Relaxed structures from a DFT study of one Ta atom on free-standing monolayer 1H-MoS2 with O in place of both S atoms of one column

They can include metastable forms and reference structures, such as a clean host or a free molecule. Learned potentials proposed many of the starting structures, and made any amorphous part.

A slab (Mo27O2S52Ta, net moment 3 μB), relaxed in r2SCAN+rVV10:
82
Lattice="14.2758 8.2421 0 -14.2758 8.2421 0 0 0 17" pbc="T T F"
S -4.783 2.761 6.502
S -1.544 2.77 6.545
S -6.364 5.515 6.533
S -3.17 5.502 6.539
S 4.737 8.229 6.548
S 7.926 8.236 6.539
S 11.105 8.193 6.546
S -4.758 8.267 6.549
S 6.318 10.995 6.533
S 4.735 2.752 6.592
S -9.559 5.518 6.563
S 0.008 5.47 6.591
S 3.154 5.455 6.59
S 6.344 5.493 6.568
S -1.586 8.243 6.568
S 1.571 8.232 6.571
S -11.201 8.272 6.642
S -7.959 8.261 6.56
S -6.344 11.007 6.571
S -3.148 11.024 6.59
S -0.016 11.007 6.592
S 3.142 11.003 6.559
S -4.733 13.742 6.592
S 1.511 13.805 6.642
S 1.551 2.647 6.666
S -1.518 13.816 6.665
O -0.04 0.022 7.301
Mo -1.682 0.972 8.109
Mo -3.221 3.64 8.059
Mo -6.36 3.672 8.081
Mo 6.341 3.669 8.133
Mo -7.945 6.419 8.104
Mo -4.768 6.423 8.088
Mo -1.588 6.405 8.121
Mo 1.583 6.406 8.14
Mo 4.751 6.405 8.121
Mo 7.935 6.414 8.121
Mo -9.524 9.167 8.146
Mo -6.351 9.165 8.112
Mo -3.172 9.167 8.121
Mo -0.007 9.157 8.133
Mo 3.163 9.159 8.112
Mo 6.329 9.159 8.088
Mo 9.513 9.211 8.06
Mo -4.757 11.91 8.141
Mo 1.575 11.905 8.146
Mo 4.744 11.913 8.104
Mo 3.161 3.638 8.174
Mo 0.012 3.665 8.188
Mo -11.115 6.417 8.166
Mo -1.571 11.926 8.174
Mo -3.168 14.64 8.189
Mo -12.746 9.103 8.275
Mo 0.02 14.726 8.274
S -6.35 5.498 9.642
S -3.2 5.47 9.635
S 7.938 8.278 9.635
S 6.339 10.991 9.642
S -4.787 2.763 9.658
S -9.503 5.486 9.681
S -0.005 5.524 9.706
S 3.175 5.498 9.699
S 6.344 5.509 9.679
S 9.489 5.484 9.706
S -11.055 8.247 9.732
S -7.921 8.238 9.674
S -4.764 8.239 9.662
S -1.599 8.235 9.68
S 1.589 8.248 9.682
S 4.759 8.248 9.661
S -9.502 10.992 9.707
S -6.349 10.983 9.682
S -3.175 10.985 9.699
S 0.005 10.973 9.708
S 3.181 10.982 9.674
S 1.606 13.691 9.732
S 1.58 2.712 9.769
S -1.572 2.782 9.784
S 11.081 8.213 9.784
S -1.558 13.758 9.769
O 0.506 16.189 9.849
Ta -0.984 0.569 10.498

A slab (Mo27O2S52Ta, net moment 3 μB), relaxed in r2SCAN+rVV10:
82
Lattice="14.2758 8.2421 0 -14.2758 8.2421 0 0 0 17" pbc="T T F"
S -1.56 2.744 6.035
S 1.557 2.744 6.034
S -11.117 8.209 6.011
S 11.115 8.209 6.012
S -4.745 2.755 6.057
S 4.743 2.755 6.057
S -6.344 5.501 6.06
S -3.171 5.478 6.072
S -0.001 5.49 6.068
S 3.169 5.478 6.071
S 6.341 5.501 6.059
S -7.94 8.247 6.054
S -4.755 8.249 6.065
S -1.586 8.248 6.069
S 1.583 8.248 6.068
S 4.752 8.249 6.065
S 7.938 8.247 6.054
S -6.345 10.995 6.059
S -3.155 11.016 6.065
S -0.001 11.016 6.066
S 3.152 11.016 6.065
S 6.343 10.995 6.059
S -4.749 13.74 6.057
S 4.747 13.74 6.057
S -1.533 13.814 6.069
S 1.531 13.814 6.069
O -0.001 0.023 6.502
Mo -12.734 9.123 7.547
Mo 12.732 9.123 7.549
Mo -3.167 3.638 7.626
Mo -0.001 3.648 7.613
Mo 3.166 3.639 7.625
Mo -6.343 3.667 7.614
Mo 6.34 3.666 7.614
Mo -11.122 6.424 7.61
Mo -7.939 6.415 7.611
Mo -4.758 6.412 7.621
Mo -1.586 6.407 7.624
Mo 1.584 6.407 7.624
Mo 4.755 6.412 7.62
Mo 7.937 6.415 7.61
Mo 11.12 6.424 7.61
Mo -9.542 9.162 7.599
Mo -6.352 9.162 7.614
Mo -3.168 9.175 7.62
Mo -0.001 9.173 7.622
Mo 3.166 9.175 7.619
Mo 6.35 9.162 7.614
Mo 9.539 9.162 7.599
Mo -4.755 11.915 7.615
Mo -1.568 11.95 7.62
Mo 1.566 11.949 7.62
Mo 4.752 11.915 7.615
Mo -0.001 14.815 7.655
S -11.165 8.247 9.147
S 11.161 8.248 9.146
S -1.552 2.682 9.214
S 1.551 2.683 9.212
S -9.529 5.504 9.167
S -6.352 5.5 9.17
S -3.175 5.485 9.173
S -0.001 5.487 9.174
S 3.173 5.486 9.173
S 6.349 5.5 9.17
S 9.527 5.504 9.167
S -7.954 8.249 9.162
S 7.951 8.249 9.162
S -4.761 8.253 9.171
S -1.588 8.251 9.176
S 1.585 8.251 9.175
S 4.758 8.253 9.17
S -9.513 10.98 9.167
S -6.345 10.994 9.168
S -3.159 11.018 9.172
S -0.001 11.016 9.177
S 3.157 11.018 9.171
S 6.342 10.994 9.168
S 9.51 10.98 9.168
S -1.547 13.809 9.177
S 1.545 13.808 9.177
Ta 0.001 0.726 9.762
O -0.004 15.995 10.989

A slab (Mo27O2S52Ta, net moment 3 μB), relaxed in r2SCAN+rVV10:
82
Lattice="14.2758 8.2421 0 -14.2758 8.2421 0 0 0 17" pbc="T T F"
S 1.599 3.089 6.703
S 6.371 5.53 6.847
S 3.212 5.683 6.803
S -11.017 8.123 6.816
S -9.451 10.983 6.824
S -0.027 5.524 6.946
S -7.884 8.189 6.914
S 1.571 8.322 6.907
S 7.941 8.27 6.932
S 4.765 8.366 6.88
S -6.311 10.932 6.884
S -3.172 10.946 6.935
S -4.761 13.701 6.936
S -4.681 2.734 7.044
S -3.137 5.364 7.035
S -6.317 5.464 6.994
S -4.732 8.157 6.954
S -1.589 8.211 6.961
S 11.115 8.159 7.012
S -0.013 11.024 6.977
S 3.136 11.089 6.969
S 6.368 11.05 6.966
S 4.738 13.742 6.994
S -1.592 13.766 7.066
S 1.436 13.858 7.085
S -1.498 2.499 7.206
O 0.17 0.123 8.151
Mo 2.038 1.37 8.161
Mo 3.268 3.851 8.317
Mo 1.61 6.484 8.443
Mo 4.79 6.508 8.393
Mo -9.471 9.135 8.428
Mo -7.904 11.913 8.389
Mo 0.124 3.738 8.541
Mo -7.922 6.407 8.528
Mo -1.572 6.39 8.539
Mo 7.907 6.401 8.455
Mo -6.331 9.116 8.477
Mo -3.18 9.118 8.504
Mo -0.006 9.169 8.503
Mo 3.164 9.219 8.471
Mo 6.338 9.198 8.478
Mo -4.781 11.854 8.474
Mo -1.639 11.853 8.539
Mo 4.758 11.932 8.535
Mo -3.098 3.564 8.634
Mo -6.32 3.654 8.561
Mo -4.73 6.357 8.553
Mo 9.485 9.112 8.557
Mo 1.542 11.949 8.562
Mo -3.271 14.585 8.585
Mo 3.146 14.646 8.554
Mo 12.469 8.876 8.808
Mo -0.169 14.62 8.768
S 4.797 2.791 9.913
S 3.254 5.61 9.948
Ta 0.48 1.014 9.988
S 1.824 3.049 10.039
S 6.313 5.495 9.962
S 7.847 8.211 10.046
S -11.196 8.318 10.024
S -7.936 8.26 10.046
S 1.606 8.275 10.032
S 4.754 8.284 10.006
S -6.384 10.967 10
S -3.129 5.448 10.123
S -9.518 5.512 10.097
S -6.341 5.489 10.105
S 0.07 5.566 10.069
S -4.761 8.216 10.067
S -1.583 8.238 10.069
S -3.233 10.925 10.064
S 9.522 10.947 10.131
S -0.025 10.966 10.088
S 3.158 11.009 10.074
S 6.34 10.988 10.082
S -4.88 13.649 10.064
S 10.836 8.1 10.247
S -1.739 13.559 10.175
S 1.558 13.753 10.172
S -1.36 2.603 10.294
O -0.646 15.964 10.297

A slab (Mo27O2S52Ta, net moment 3 μB), relaxed in r2SCAN+rVV10:
82
Lattice="14.2758 8.2421 0 -14.2758 8.2421 0 0 0 17" pbc="T T F"
S -7.527 8.028 6.537
S 4.737 2.891 6.753
S -6.259 5.39 6.85
S 6.319 5.554 6.828
S -10.877 8.181 6.767
S -4.569 8.164 6.79
S -6.29 11.013 6.758
S -3.141 10.994 6.842
S -3.112 5.399 6.929
S 9.488 5.531 6.871
S 3.105 5.583 6.855
S -1.519 8.199 6.884
S 1.569 8.264 6.907
S 4.712 8.305 6.88
S 7.88 8.276 6.898
S -0.013 11.03 6.901
S 6.307 11.027 6.904
S 3.12 11.068 6.912
S -1.621 13.801 6.948
S 4.67 13.78 6.925
S -0.002 5.396 6.987
S 11.041 8.242 6.968
S 9.524 10.956 6.955
S 1.453 13.895 7.015
S -1.602 2.632 7.082
S 1.53 2.502 7.22
O 14.059 8.264 7.663
Mo -8.978 9.088 7.98
Mo 6.362 3.676 8.311
Mo -7.841 6.388 8.329
Mo -6.168 9.117 8.271
Mo -4.704 6.375 8.415
Mo 7.874 6.422 8.426
Mo 4.722 6.458 8.419
Mo -3.112 9.142 8.398
Mo 6.29 9.192 8.45
Mo -4.766 11.9 8.371
Mo -1.627 11.908 8.45
Mo 3.149 3.876 8.479
Mo -1.573 6.395 8.488
Mo 1.567 6.443 8.49
Mo 11.012 6.398 8.501
Mo -11.193 6.521 8.541
Mo 9.426 9.137 8.514
Mo -0.002 9.181 8.454
Mo 3.138 9.212 8.455
Mo 7.922 11.885 8.468
Mo 1.525 11.966 8.48
Mo 4.727 11.959 8.46
Mo -3.2 3.621 8.554
Mo -0.067 3.649 8.644
Mo -11.127 9.529 8.64
Mo -0.189 14.689 8.619
Mo 12.469 9.048 8.67
Ta 0.817 0.795 9.209
S -7.79 8.244 9.799
S 6.301 5.45 9.937
S -4.701 8.235 9.932
S -9.502 10.896 9.855
S -6.345 10.941 9.86
S 9.415 5.436 9.99
S -6.333 5.506 9.965
S -3.185 5.505 10.044
S -9.502 5.597 9.965
O 13.729 7.979 10.046
S 7.814 8.222 10.024
S -1.579 8.26 10.008
S 1.571 8.295 10.025
S 4.72 8.278 9.997
S -3.216 10.965 9.961
S -0.042 11.004 10.014
S 6.297 11.023 10.017
S 3.139 11.051 10.017
S -0.023 5.548 10.096
S 3.189 5.619 10.06
S 9.44 10.976 10.074
S -1.72 13.656 10.083
S 1.474 13.745 10.072
S -1.69 2.702 10.19
S 10.876 8.164 10.151
S 1.59 2.904 10.265
S -11.512 8.115 10.463

A slab (Mo27O2S52Ta, net moment 3 μB), relaxed in r2SCAN+rVV10:
82
Lattice="14.2758 8.2421 0 -14.2758 8.2421 0 0 0 17" pbc="T T F"
S 10.854 8.075 6.837
S 1.58 2.927 6.919
S -6.241 5.389 6.934
S 6.267 5.447 6.947
S -0.005 5.66 6.876
S 3.143 5.715 6.867
S -7.682 8.067 6.854
S -10.884 8.152 6.9
S -4.666 8.177 6.942
S 7.826 8.19 6.938
S -1.578 8.294 6.938
S 4.72 8.315 6.939
S 1.561 8.375 6.932
S -6.39 10.922 6.947
S 9.554 10.912 6.947
S -3.204 10.987 6.939
S 6.355 10.982 6.938
S -0.029 11.069 6.943
S 3.14 11.078 6.948
S -4.88 13.643 6.931
S -1.654 13.747 6.948
S -1.491 2.551 7.011
S -3.106 5.411 6.953
S -9.468 5.469 6.952
S -9.62 10.9 7.011
S 1.498 13.865 6.957
O 13.93 8.147 7.296
Ta 0.315 1.357 8.5
Mo -3.123 3.556 8.5
Mo -0.007 3.965 8.5
Mo 3.128 4.054 8.5
Mo -7.791 6.312 8.5
Mo -4.681 6.332 8.5
Mo 10.94 6.323 8.5
Mo 7.838 6.354 8.5
Mo -1.567 6.464 8.5
Mo 4.719 6.486 8.5
Mo 1.564 6.563 8.5
Mo -9.126 8.849 8.5
Mo 12.29 8.801 8.5
Mo -6.252 9.068 8.501
Mo 9.416 9.062 8.5
Mo -3.149 9.164 8.501
Mo -0.017 9.244 8.5
Mo 6.302 9.168 8.5
Mo 3.141 9.25 8.5
Mo -11.361 9.82 8.5
Mo -4.822 11.842 8.5
Mo 7.977 11.831 8.5
Mo -7.975 11.851 8.5
Mo -1.639 11.927 8.5
Mo 4.778 11.91 8.5
Mo 1.539 12.006 8.5
Mo 3.192 14.624 8.5
Mo -0.133 14.743 8.5
O 13.93 8.148 9.704
S -1.491 2.551 9.989
S -3.106 5.411 10.048
S -9.469 5.469 10.048
S -9.62 10.9 9.989
S 1.498 13.865 10.043
S 1.58 2.927 10.081
S -6.241 5.389 10.067
S 6.267 5.447 10.053
S -0.005 5.66 10.124
S 3.143 5.715 10.133
S -7.682 8.066 10.147
S -10.885 8.152 10.1
S -4.666 8.177 10.06
S 7.826 8.19 10.062
S -1.578 8.294 10.063
S 4.72 8.315 10.061
S 1.562 8.374 10.068
S -6.39 10.922 10.054
S 9.554 10.912 10.053
S -3.204 10.988 10.062
S 6.355 10.982 10.062
S -0.029 11.069 10.058
S 3.14 11.078 10.053
S -4.88 13.644 10.069
S -1.654 13.748 10.052
S 10.854 8.075 10.163

A slab (Mo27O2S52Ta, net moment 3 μB), relaxed in r2SCAN+rVV10:
82
Lattice="14.2758 8.2421 0 -14.2758 8.2421 0 0 0 17" pbc="T T F"
O -0.002 15.683 6.518
Ta -0.001 0.859 7.206
S -1.599 2.8 7.2
S 1.595 2.8 7.2
S -1.671 13.638 7.155
S 1.669 13.638 7.155
S -9.466 5.486 7.287
S -6.335 5.499 7.335
S -3.195 5.515 7.326
S -0.001 5.535 7.307
S 3.193 5.514 7.326
S 6.333 5.499 7.335
S 9.464 5.487 7.287
S -7.875 8.245 7.333
S -4.75 8.249 7.337
S -1.592 8.241 7.319
S 1.589 8.241 7.319
S 4.748 8.248 7.337
S 7.873 8.245 7.333
S -10.975 8.287 7.261
S 10.974 8.288 7.262
S -9.472 10.987 7.348
S -6.348 10.985 7.331
S -3.195 10.964 7.293
S -0.001 10.956 7.273
S 3.193 10.964 7.293
S 6.346 10.985 7.33
S 9.47 10.987 7.348
Mo -0.001 14.636 8.474
Mo -0.003 3.704 8.833
Mo -11.092 6.424 8.777
Mo 11.091 6.425 8.777
Mo -1.592 11.913 8.801
Mo 1.59 11.913 8.801
Mo -6.362 3.673 8.896
Mo -3.194 3.68 8.868
Mo 3.191 3.679 8.868
Mo 6.359 3.673 8.896
Mo -7.913 6.417 8.883
Mo -4.759 6.423 8.895
Mo -1.591 6.415 8.877
Mo 1.589 6.415 8.877
Mo 4.757 6.423 8.895
Mo 7.911 6.417 8.883
Mo -9.438 9.136 8.907
Mo 9.436 9.137 8.907
Mo -6.318 9.163 8.902
Mo -3.162 9.167 8.882
Mo -0.001 9.16 8.865
Mo 3.16 9.166 8.882
Mo 6.316 9.162 8.902
Mo -12.368 9.269 8.882
Mo 12.367 9.271 8.882
Mo -4.756 11.906 8.86
Mo 4.754 11.906 8.86
O -0.001 0.114 9.163
S -1.474 13.862 10.23
S 1.472 13.862 10.23
S -1.586 2.789 10.431
S 1.582 2.787 10.43
S 4.771 2.753 10.444
S -3.179 5.492 10.441
S -0.001 5.494 10.423
S 3.176 5.491 10.441
S -1.577 8.251 10.436
S 1.575 8.251 10.435
S -6.319 11.008 10.447
S -3.142 11.031 10.411
S -0.001 11.033 10.379
S 3.139 11.031 10.411
S 6.317 11.007 10.447
S 9.502 10.996 10.444
S -4.719 13.746 10.386
S 4.717 13.745 10.386
S -6.348 5.503 10.454
S 6.346 5.503 10.454
S -11.042 8.147 10.482
S 11.041 8.148 10.482
S -7.881 8.228 10.47
S 7.879 8.228 10.47
S -4.731 8.255 10.456
S 4.729 8.254 10.456

A slab (Mo27O2S52Ta, net moment 5 μB), relaxed in r2SCAN+rVV10:
82
Lattice="14.2758 8.2421 0 -14.2758 8.2421 0 0 0 17" pbc="T T F"
S -1.594 3.069 6.728
S 10.819 8.086 6.727
S -4.763 2.749 6.998
S 1.572 2.672 7
S -9.501 5.485 6.988
S -6.342 5.501 6.984
S 0.027 5.528 6.999
S 3.165 5.467 6.996
S 6.329 5.475 6.99
S -3.188 5.556 6.986
S -11.076 8.225 6.978
S -7.919 8.236 6.991
S 1.588 8.249 6.995
S 4.739 8.222 6.995
S 7.869 8.224 6.986
S -4.752 8.268 6.995
S -1.578 8.264 6.99
S -9.518 10.974 6.994
S -6.35 10.983 6.995
S -3.153 11.009 6.996
S 0.013 10.997 6.994
S 3.183 10.981 6.991
S 6.34 10.983 6.984
S -4.775 13.695 6.999
S 1.614 13.72 6.978
S -1.529 13.786 7
O -14.016 8.091 7.235
Ta -1.406 0.81 7.305
Mo 3.16 3.623 8.545
Mo -6.35 3.665 8.537
Mo -3.165 3.718 8.522
Mo -0.004 3.675 8.531
Mo -11.083 6.398 8.545
Mo -7.922 6.406 8.548
Mo -4.764 6.436 8.546
Mo -1.582 6.438 8.546
Mo 7.908 6.392 8.546
Mo 11.09 6.406 8.531
Mo -12.673 9.052 8.533
Mo -9.504 9.14 8.548
Mo 6.32 9.148 8.546
Mo 9.472 9.123 8.522
Mo -1.558 11.934 8.546
Mo 1.608 11.902 8.548
Mo 4.766 11.898 8.548
Mo 0.1 14.69 8.533
Mo 1.595 6.419 8.552
Mo 4.747 6.387 8.552
Mo -6.344 9.16 8.553
Mo -3.159 9.178 8.552
Mo 0.006 9.169 8.553
Mo 3.17 9.155 8.553
Mo -7.938 11.893 8.553
Mo -4.763 11.892 8.552
Mo -1.415 0.816 9.633
O -14.032 8.101 9.775
S -4.751 2.742 10.053
S 1.559 2.667 10.071
S -9.503 5.486 10.107
S -6.339 5.491 10.103
S -3.186 5.532 10.093
S 0.018 5.507 10.092
S 3.163 5.461 10.105
S 6.334 5.48 10.111
S -11.09 8.229 10.109
S -7.923 8.233 10.11
S 1.587 8.247 10.113
S 4.746 8.225 10.108
S 7.891 8.234 10.093
S -4.751 8.261 10.108
S -1.579 8.258 10.111
S -9.525 10.972 10.105
S -6.349 10.985 10.113
S -3.148 11.013 10.105
S 0.011 11.003 10.105
S 3.184 10.986 10.11
S 6.35 10.985 10.103
S -4.761 13.713 10.092
S 1.604 13.73 10.109
S -1.531 13.799 10.071
S -1.603 3.009 10.272
S 10.867 8.124 10.273

A slab (Mo27O2S52Ta, net moment 3 μB), relaxed in r2SCAN+rVV10:
82
Lattice="14.2758 8.2421 0 -14.2758 8.2421 0 0 0 17" pbc="T T F"
S 1.979 13.336 6.617
S -11.306 8.195 6.889
Ta 0.638 15.255 6.93
S 4.731 2.755 7.008
S 1.556 2.857 6.995
S -6.32 5.478 7.045
S -7.96 8.236 6.995
S -4.768 8.25 7.05
S -6.332 11.003 7.044
S 4.869 13.654 6.97
O -0.099 0.583 7.102
S -4.756 2.746 7.075
S -1.643 2.831 7.052
S -3.182 5.52 7.071
S -0.019 5.535 7.07
S 3.171 5.507 7.071
S 6.356 5.489 7.063
S -1.6 8.246 7.077
S 1.591 8.22 7.087
S 4.789 8.202 7.084
S 7.958 8.225 7.083
S 11.136 8.259 7.081
S 3.235 10.849 7.063
S 6.384 10.935 7.057
S -3.145 11.016 7.092
S -0.014 10.952 7.068
S -4.704 13.759 7.104
S -1.343 13.893 7.345
Mo 3.221 14.514 8.437
Mo 1.393 1.039 8.478
Mo -9.605 9.133 8.502
Mo -1.559 1.002 8.571
Mo -3.193 3.7 8.634
Mo -0.021 3.704 8.613
Mo 3.15 3.654 8.592
Mo -7.933 6.399 8.563
Mo -4.772 6.423 8.615
Mo -1.604 6.426 8.638
Mo 1.579 6.402 8.64
Mo 4.771 6.381 8.634
Mo 7.941 6.392 8.635
Mo -0.003 9.14 8.635
Mo 3.204 9.098 8.649
Mo 6.371 9.129 8.64
Mo -6.381 9.156 8.577
Mo -3.194 9.163 8.624
Mo 9.539 9.165 8.636
Mo 1.625 11.81 8.563
Mo -7.947 11.883 8.588
Mo -4.751 11.91 8.632
Mo 4.797 11.859 8.59
Mo 7.934 11.897 8.62
Mo 11.111 6.453 8.702
Mo -1.552 11.872 8.675
Mo -0.052 14.822 9.184
O -0.06 0.217 9.721
S -11.26 8.195 9.964
S -8.027 8.249 10.091
S -9.553 10.911 10.107
S 1.722 13.664 10.143
S 4.755 13.729 10.104
S 1.553 2.728 10.159
S -4.767 2.758 10.19
S -1.598 2.765 10.174
S 6.347 5.445 10.177
S -6.371 5.508 10.156
S -3.198 5.522 10.194
S -0.017 5.506 10.196
S 3.172 5.458 10.179
S 9.503 5.491 10.209
S 1.585 8.22 10.202
S 4.791 8.2 10.205
S 7.959 8.225 10.195
S -4.81 8.256 10.161
S -1.61 8.252 10.191
S 11.169 8.316 10.193
S -6.371 10.969 10.151
S -3.185 10.97 10.198
S 0.051 10.964 10.184
S 3.203 10.953 10.16
S 6.357 10.975 10.181
S -1.731 13.644 10.383

A slab (Mo27O2S52Ta, net moment 3 μB), relaxed in r2SCAN+rVV10:
82
Lattice="14.2758 8.2421 0 -14.2758 8.2421 0 0 0 17" pbc="T T F"
S 3.13 5.782 6.82
S -7.716 8.081 6.833
S -1.642 2.649 6.947
S 1.465 2.661 6.935
S -6.299 5.42 6.932
S -3.162 5.444 6.94
S 6.301 5.504 6.949
S 9.457 5.47 6.94
S -4.688 8.193 6.933
S -1.587 8.235 6.935
S 7.884 8.237 6.936
S 11.029 8.197 6.916
S 1.532 8.343 6.931
S 4.741 8.341 6.936
S -9.471 10.911 6.935
S 9.497 10.943 6.934
S -6.349 10.957 6.949
S -3.202 10.97 6.934
S -0.054 11.022 6.934
S 3.124 11.043 6.941
S 6.324 11.009 6.934
S -1.668 13.716 6.918
S 4.728 13.734 6.948
S 1.475 13.771 6.945
S -0.029 5.486 6.951
S -11.143 8.223 6.953
O 13.994 8.091 7.26
Ta 1.054 0.627 8.495
Mo 3.164 1.89 8.494
Mo -3.2 3.602 8.497
Mo -0.098 3.639 8.496
Mo 6.354 3.668 8.496
Mo 3.123 4.249 8.501
Mo -7.863 6.332 8.496
Mo -4.729 6.36 8.497
Mo -1.595 6.401 8.497
Mo 7.88 6.41 8.497
Mo 11.033 6.382 8.497
Mo 1.533 6.538 8.499
Mo 4.735 6.532 8.499
Mo -9.083 8.894 8.495
Mo 12.587 9.024 8.496
Mo -6.259 9.083 8.496
Mo -3.154 9.139 8.497
Mo 9.47 9.122 8.497
Mo -0.042 9.208 8.498
Mo 3.132 9.227 8.498
Mo 6.325 9.2 8.498
Mo -4.782 11.877 8.497
Mo -1.645 11.903 8.497
Mo 1.516 11.94 8.497
Mo 4.736 11.92 8.497
Mo 7.934 11.864 8.497
Mo 3.104 14.609 8.495
Mo -0.169 14.653 8.496
O 13.995 8.091 9.731
S -1.641 2.649 10.046
S -0.03 5.484 10.044
S 6.302 5.503 10.046
S -11.143 8.225 10.036
S -6.35 10.957 10.044
S 4.728 13.735 10.044
S 1.475 13.772 10.048
S 1.467 2.663 10.055
S -6.299 5.421 10.062
S -3.162 5.444 10.054
S 9.458 5.47 10.054
S -4.689 8.193 10.061
S -1.587 8.235 10.06
S 7.884 8.237 10.059
S 11.029 8.197 10.077
S 1.532 8.344 10.065
S 4.742 8.341 10.061
S -9.475 10.915 10.055
S 9.497 10.943 10.06
S -3.202 10.97 10.06
S -0.054 11.022 10.06
S 3.124 11.044 10.054
S 6.324 11.009 10.061
S -1.668 13.717 10.075
S 3.13 5.784 10.18
S -7.718 8.083 10.159

A slab (Mo27O2S52Ta, net moment 3 μB), relaxed in r2SCAN+rVV10:
82
Lattice="14.2758 8.2421 0 -14.2758 8.2421 0 0 0 17" pbc="T T F"
O 0 15.995 6.01
Ta 0.003 0.724 7.24
S -1.55 2.682 7.787
S 1.552 2.682 7.789
S -9.528 5.504 7.834
S -6.35 5.5 7.83
S -3.173 5.485 7.827
S 0.001 5.486 7.827
S 3.174 5.485 7.828
S 6.351 5.5 7.83
S 9.529 5.504 7.834
S -7.952 8.249 7.838
S 7.953 8.249 7.838
S -4.759 8.253 7.829
S -1.586 8.251 7.824
S 1.587 8.251 7.825
S 4.76 8.253 7.83
S -9.511 10.98 7.833
S -6.343 10.994 7.832
S -3.158 11.018 7.829
S 0.001 11.016 7.823
S 3.159 11.018 7.829
S 6.344 10.994 7.832
S 9.512 10.979 7.833
S -1.545 13.809 7.824
S 1.546 13.809 7.824
S -11.163 8.248 7.855
S 11.163 8.247 7.855
Mo 0.001 14.815 9.346
Mo -3.166 3.638 9.375
Mo 0.001 3.648 9.388
Mo 3.167 3.638 9.376
Mo -6.341 3.666 9.386
Mo 6.342 3.666 9.387
Mo -11.121 6.423 9.391
Mo -7.937 6.415 9.39
Mo -4.756 6.412 9.379
Mo -1.585 6.407 9.376
Mo 1.586 6.407 9.377
Mo 4.757 6.412 9.38
Mo 7.938 6.415 9.39
Mo 11.122 6.423 9.391
Mo -9.54 9.162 9.402
Mo -6.351 9.162 9.386
Mo -3.167 9.175 9.38
Mo 0 9.173 9.378
Mo 3.168 9.175 9.381
Mo 6.352 9.162 9.387
Mo 9.541 9.161 9.402
Mo -4.753 11.915 9.385
Mo -1.566 11.95 9.38
Mo 1.567 11.95 9.38
Mo 4.754 11.915 9.385
Mo -12.732 9.123 9.455
Mo 12.733 9.123 9.453
O 0 0.023 10.5
S -4.743 2.755 10.944
S 4.745 2.755 10.944
S -6.342 5.501 10.94
S -3.17 5.478 10.928
S 0 5.49 10.932
S 3.171 5.478 10.929
S 6.343 5.501 10.941
S -7.938 8.247 10.946
S -4.753 8.249 10.935
S -1.584 8.248 10.931
S 1.585 8.248 10.932
S 4.754 8.249 10.936
S 7.939 8.247 10.947
S -6.343 10.994 10.941
S -3.153 11.016 10.935
S 0 11.016 10.934
S 3.154 11.016 10.936
S 6.344 10.995 10.941
S -4.748 13.739 10.943
S 4.749 13.74 10.943
S -1.532 13.813 10.932
S 1.533 13.813 10.932
S -1.559 2.744 10.966
S 1.559 2.745 10.967
S -11.115 8.208 10.99
S 11.116 8.208 10.989

A slab (Mo27O2S52Ta, net moment 3 μB), relaxed in r2SCAN+rVV10:
82
Lattice="14.2758 8.2421 0 -14.2758 8.2421 0 0 0 17" pbc="T T F"
S -3.139 5.766 6.825
S 7.704 8.068 6.815
S -1.468 2.647 6.916
S 1.634 2.641 6.934
S 3.152 5.434 6.929
S 6.289 5.409 6.919
S -6.307 5.496 6.939
S 0.018 5.478 6.942
S -11.036 8.188 6.904
S -7.891 8.227 6.926
S 1.577 8.225 6.925
S 4.677 8.183 6.919
S 11.134 8.211 6.93
S -4.748 8.329 6.93
S -1.542 8.332 6.925
S -9.506 10.933 6.923
S 6.338 10.948 6.935
S 9.453 10.888 6.914
S -6.333 10.997 6.924
S -3.133 11.031 6.931
S 0.045 11.011 6.924
S 3.192 10.96 6.922
S -4.738 13.722 6.934
S 1.661 13.706 6.905
S 4.811 13.704 6.928
S -1.482 13.759 6.93
O 0.274 16.323 7.244
Ta -1.064 0.618 8.475
Mo -3.173 1.882 8.468
Mo 0.089 3.629 8.483
Mo 3.192 3.593 8.486
Mo -3.128 4.241 8.512
Mo 7.855 6.322 8.482
Mo -7.889 6.401 8.487
Mo 1.587 6.392 8.488
Mo 4.72 6.35 8.485
Mo -4.743 6.523 8.496
Mo -1.541 6.53 8.497
Mo 9.075 8.884 8.471
Mo -12.597 9.015 8.483
Mo -9.479 9.112 8.486
Mo 3.145 9.129 8.486
Mo 6.25 9.073 8.481
Mo -6.334 9.191 8.489
Mo -3.141 9.218 8.491
Mo 0.034 9.199 8.489
Mo -7.943 11.854 8.486
Mo -4.744 11.91 8.486
Mo -1.525 11.931 8.486
Mo 1.636 11.894 8.485
Mo 4.773 11.868 8.484
Mo 7.913 11.901 8.481
Mo -3.113 14.6 8.477
Mo 0.16 14.644 8.482
Mo 3.234 14.615 8.484
O 0.269 16.326 9.715
S 1.631 2.639 10.034
S -1.481 2.658 10.036
S 3.155 5.434 10.043
S 6.291 5.412 10.049
S -6.313 5.491 10.036
S 0.024 5.474 10.036
S -7.894 8.227 10.049
S 1.58 8.226 10.05
S 4.682 8.184 10.048
S 11.135 8.22 10.013
S -9.506 10.933 10.049
S 6.342 10.946 10.029
S 9.474 10.915 10.035
S -3.133 11.037 10.044
S 0.045 11.015 10.05
S 3.194 10.961 10.048
S -4.735 13.729 10.029
S 4.808 13.703 10.042
S -1.485 13.766 10.033
S 7.712 8.076 10.141
S -11.04 8.188 10.065
S -4.751 8.334 10.055
S -1.539 8.338 10.06
S -6.333 11.001 10.051
S 1.658 13.709 10.063
S -3.138 5.784 10.185
